Relaxed crystal structures

KSiBO4 (R3), relaxed in r2SCAN:
{"group": "R3", "cell": {"a": 4.887, "c": 12.343}, "sites": [["K", "3a", 0, 0, 0.771], ["B", "3a", 0, 0, 0.0093], ["Si", "3a", 0, 0, 0.2596], ["O", "3a", 0, 0, 0.1287], ["O", "9b", 0.3508, 0.2491, 0.3027]]}

K2BeSiO4 (I-4), relaxed in r2SCAN:
{"group": "I-4", "cell": {"a": 5.228, "c": 7.306}, "sites": [["K", "2b", 0, 0, 0.5], ["K", "2d", 0, 0.5, 0.75], ["Be", "2c", 0, 0.5, 0.25], ["Si", "2a", 0, 0, 0], ["O", "8g", 0.0711, 0.2478, 0.1253]]}

KSiBO4 (P31c), relaxed in PBEsol:
{"group": "P31c", "cell": {"a": 4.809, "c": 8.15}, "sites": [["K", "2a", 0, 0, 0.247], ["B", "2b", "1/3", "2/3", 0.0685], ["Si", "2b", "1/3", "2/3", 0.449], ["O", "6c", 0.5922, 0.9809, 0.0113], ["O", "2b", "1/3", "2/3", 0.2502]]}
